Relaxed surfaces of TaAlRu2 (Fm-3m)

Miller indices refer to the conventional cell with roughly a = 6.1 Å. A slab's termination, or an adsorbate's site, needn't be the most stable one. Unless it was free, the lattice is the bulk crystal's, which may come from another functional.

A (110) slab (7 Al, 14 Ru and 7 Ta atoms), relaxed in r2SCAN:
28
Lattice="4.3463 0 0 0 6.1465 0 0 0 27.9388" pbc="T T F"
Al 0 3.073 7.343
Ta 0 0 7.502
Ru 2.173 1.57 7.548
Ru 2.173 4.576 7.548
Al 2.173 0 9.608
Ru 0 1.527 9.621
Ta 2.173 3.073 9.593
Ru 0 4.62 9.621
Ta 0 0 11.79
Ru 2.173 1.535 11.802
Al 0 3.073 11.804
Ru 2.173 4.611 11.802
Al 2.173 0 13.969
Ru 0 1.536 13.969
Ta 2.173 3.073 13.969
Ru 0 4.61 13.969
Ta 0 0 16.149
Ru 2.173 1.535 16.137
Al 0 3.073 16.135
Ru 2.173 4.611 16.137
Al 2.173 0 18.331
Ru 0 1.527 18.318
Ta 2.173 3.073 18.345
Ru 0 4.62 18.318
Ta 0 0 20.436
Ru 2.173 1.57 20.391
Ru 2.173 4.576 20.391
Al 0 3.073 20.596

A (331) slab (16 Al, 32 Ru and 16 Ta atoms), relaxed in r2SCAN:
64
Lattice="4.3463 0 0 0 18.9449 0 0 0 26.1809" pbc="T T F"
Al 0 2.937 7.594
Ru 0 10.86 7.929
Ru 2.173 1.498 7.954
Ta 0 18.909 8.247
Ta 2.173 9.44 8.323
Ru 0 7.915 8.649
Ru 2.173 17.41 8.618
Al 2.173 6.409 8.772
Al 0 15.911 8.754
Ru 0 5.013 9.248
Ru 2.173 14.468 9.261
Ta 2.173 3.55 9.46
Ta 0 12.95 9.524
Ru 2.173 11.459 9.919
Ru 0 1.962 9.955
Al 2.173 0.501 10.282
Al 0 9.96 10.298
Ru 0 17.941 10.624
Ru 2.173 8.471 10.657
Ta 2.173 16.428 10.937
Ta 0 6.954 10.991
Ru 0 14.943 11.33
Ru 2.173 5.507 11.356
Al 0 3.99 11.666
Al 2.173 13.476 11.656
Ru 2.173 2.505 12.009
Ru 0 11.976 12.01
Ta 0 1.011 12.398
Ta 2.173 10.477 12.391
Ru 0 8.988 12.749
Ru 2.173 18.442 12.72
Al 2.173 7.475 13.115
Al 0 16.954 13.066
Ru 2.173 15.441 13.432
Ru 0 5.987 13.46
Ta 2.173 4.473 13.783
Ta 0 13.952 13.79
Ru 0 2.979 14.172
Ru 2.173 12.453 14.171
Al 2.173 1.494 14.514
Al 0 10.953 14.525
Ru 0 18.921 14.825
Ru 2.173 9.486 14.851
Ta 0 8.001 15.244
Ta 2.173 17.475 15.19
Ru 0 15.957 15.524
Ru 2.173 6.488 15.557
Al 0 4.983 15.899
Al 2.173 14.469 15.883
Ru 2.173 3.522 16.226
Ru 0 12.97 16.262
Ta 0 1.934 16.721
Ta 2.173 11.479 16.657
Ru 2.173 0.471 16.933
Ru 0 9.961 16.92
Al 2.173 8.518 17.427
Al 0 18.02 17.409
Ru 2.173 16.514 17.532
Ru 0 7.019 17.563
Ta 2.173 5.52 17.933
Ta 0 14.989 17.858
Ru 0 3.986 18.227
Ru 2.173 13.569 18.252
Al 2.173 2.547 18.587

A (111) slab (4 Al, 8 Ru and 4 Ta atoms), relaxed in r2SCAN with the first 6 atoms held:
16
Lattice="4.3463 0 0 -2.1731 3.764 0 0 0 28.2076" pbc="T T F"
Ta 0 2.509 11.886
Ru 2.173 1.255 12.773
Al 0 0 13.66
Ru 0 2.509 14.547
Ta 2.173 1.255 15.435
Ru 0 0 16.322
Ru 2.173 1.255 7.588
Ta 0 0 8.391
Ru 0 2.509 9.235
Al 2.173 1.255 10.114
Ru 0 0 10.996
Al 0 2.509 17.212
Ru 2.173 1.255 18.025
Ta 0 0 19.059
Ru 0 2.509 19.774
Al 2.173 1.255 20.576

A (100) slab (10 Al, 20 Ru and 10 Ta atoms), relaxed in r2SCAN:
40
Lattice="6.1465 0 0 0 6.1465 0 0 0 30.2663" pbc="T T F"
Ru 1.537 1.537 7.691
Ru 1.537 4.61 7.691
Ta 0.059 0 8.98
Al 3.101 0 8.96
Ta 3.015 3.073 8.98
Al 6.119 3.073 8.96
Ru 1.537 1.537 10.53
Ru 4.61 1.537 10.491
Ru 1.537 4.61 10.53
Ru 4.61 4.61 10.491
Ta 3.078 0 12.048
Ta 6.142 3.073 12.048
Al 6.121 0 12.069
Al 3.099 3.073 12.069
Ru 1.537 1.537 13.592
Ru 4.61 1.537 13.598
Ru 1.537 4.61 13.592
Ru 4.61 4.61 13.598
Ta 0.006 0 15.133
Al 3.072 0 15.133
Al 0.001 3.073 15.133
Ta 3.067 3.073 15.133
Ru 1.537 1.537 16.674
Ru 4.61 1.537 16.668
Ru 1.537 4.61 16.674
Ru 4.61 4.61 16.668
Ta 3.078 0 18.218
Al 6.121 0 18.198
Al 3.099 3.073 18.198
Ta 6.142 3.073 18.218
Ru 1.537 1.537 19.737
Ru 1.537 4.61 19.737
Ru 4.61 1.537 19.776
Ru 4.61 4.61 19.776
Ta 0.059 0 21.287
Al 3.101 0 21.306
Ta 3.015 3.073 21.287
Al 6.119 3.073 21.306
Ru 1.537 1.537 22.575
Ru 1.537 4.61 22.575
